Relaxed structures from a DFT study of the aqueous equilibrium [MoO(O2)2(OH)(H2O)]⁻ ⇌ [MoO2(O2)2]²⁻ + H2O + H⁺; ligand, in any protonation state: peroxide

They can include metastable forms and fragments. Learned potentials proposed many of the starting structures.

A dissolved species (1 Mo and 6 O atoms, charge -2, singlet), relaxed in B3LYP-D4 in a continuum of water:
7
pbc="F F F"
Mo -0.105 0.179 -0.032
O -0.494 -1.707 0.241
O -1.783 -1.023 0.086
O 1.768 1.05 -0.089
O 1.744 -0.402 0.128
O -0.622 1.174 1.3
O -0.508 0.729 -1.634

A dissolved species (2 H, 1 Mo and 7 O atoms, charge -2, singlet), relaxed in B3LYP-D4 in a continuum of water:
10
pbc="F F F"
Mo 0.378 -0.068 -0.198
O 1.165 1.463 0.86
O 1.983 0.258 0.857
O -0.388 -1.791 -0.918
O 0.943 -1.927 -0.342
O -1.403 0.899 -0.426
O 0.862 0.542 -1.73
O -0.606 -0.545 1.549
H -1.432 1.356 -1.279
H -1.501 -0.186 1.627

A dissolved species (1 Mo and 6 O atoms, charge -2, singlet), relaxed in B3LYP-D4 in a continuum of water:
7
pbc="F F F"
Mo 0.205 -0.458 0.192
O 1.168 0.646 1.474
O 0.64 1.475 0.375
O -0.795 -0.004 -1.338
O -1.611 1.159 -1.482
O -0.968 -1.234 1.217
O 1.361 -1.584 -0.437

A dissolved species (2 H, 1 Mo and 7 O atoms, charge -2, singlet), relaxed in B3LYP-D4 in a continuum of water:
10
pbc="F F F"
Mo 0.541 0.242 -0.352
O 0.284 -1.327 2.126
O 0.993 -0.2 1.582
O -1.829 1.189 -1.902
O -0.466 0.806 -1.895
O 1.159 -1.265 -0.968
O -1.244 0.403 0.41
O 1.74 1.504 -0.27
H 0.645 -2.082 1.623
H -1.824 0.731 -0.354

A dissolved species with 12 outer waters (24 H, 1 Mo and 18 O atoms, charge -2, singlet), relaxed in B3LYP-D4 in a continuum of water:
43
pbc="F F F"
Mo 0.967 0.337 0.491
O 1.002 -1.448 1.321
O -0.384 -1.114 1.018
O 2.63 1.466 -0.029
O 2.891 0.161 0.569
O 0.374 1.514 1.601
O 0.323 0.435 -1.134
O 1.307 -0.533 -3.448
H 0.881 -0.153 -2.639
H 0.805 -0.172 -4.195
O 0.64 -3.146 -2.677
H 0.88 -2.263 -3.037
H 1.234 -3.262 -1.898
O -2.301 2.284 1.135
H -2.36 2.008 0.184
H -1.354 2.148 1.355
O -3.632 -1.044 -0.641
H -2.927 -1.698 -0.861
H -3.476 -0.853 0.313
O 3.553 1.06 -2.611
H 3.218 1.235 -1.701
H 2.857 0.504 -3.014
O -1.469 -2.759 -0.882
H -1.003 -2.202 -0.213
H -0.811 -2.877 -1.605
O -2.332 1.282 -1.431
H -2.839 0.458 -1.232
H -1.393 0.994 -1.406
O 1.264 -1.298 4.097
H 1.176 -1.366 3.121
H 0.996 -2.168 4.426
O 2.156 -3.355 -0.351
H 2.032 -4.218 0.072
H 1.72 -2.713 0.254
O -3.022 4.921 1.455
H -3.935 4.901 1.779
H -2.776 3.97 1.343
O 3.356 3.265 1.886
H 3.103 2.618 1.181
H 4.272 3.503 1.682
O -2.878 -0.344 2.006
H -2.776 0.613 1.801
H -1.966 -0.69 1.916

A dissolved species with 12 outer waters (24 H, 1 Mo and 18 O atoms, charge -2, singlet), relaxed in B3LYP-D4 in a continuum of water:
43
pbc="F F F"
Mo -1.192 -1.274 -0.129
O -1.604 -2.973 0.711
O -2.869 -2.42 0.234
O 0.663 -0.374 -0.219
O 0.627 -1.692 0.404
O -1.869 0.099 0.719
O -1.387 -1.314 -1.85
O -3.243 0.363 4.157
H -2.315 0.571 3.881
H -3.746 1.166 3.954
O 2.108 -0.169 -2.452
H 1.513 -0.449 -3.185
H 1.566 -0.322 -1.632
O -3.521 -3.938 -1.942
H -2.95 -3.608 -2.651
H -3.283 -3.38 -1.16
O -1.546 2.792 0.273
H -1.717 1.829 0.398
H -2.393 3.222 0.465
O 2.311 1.524 0.823
H 1.664 0.819 0.576
H 2.517 1.949 -0.042
O 4.514 -0.279 0.89
H 3.774 0.366 0.909
H 4.539 -0.595 -0.04
O -0.696 0.658 3.194
H -0.28 1.532 3.009
H -1.03 0.382 2.313
O -4.27 -1.748 2.556
H -3.729 -1.909 1.751
H -3.845 -1.004 3.033
O 0.442 3.029 2.228
H -0.272 3.07 1.55
H 1.178 2.572 1.757
O 0.116 -1.082 -4.158
H -0.299 -0.404 -4.712
H -0.486 -1.176 -3.383
O 4.54 -1.199 -1.781
H 5.207 -0.717 -2.292
H 3.671 -0.86 -2.113
O 2.842 2.387 -1.779
H 2.545 1.52 -2.153
H 2.204 3.036 -2.11
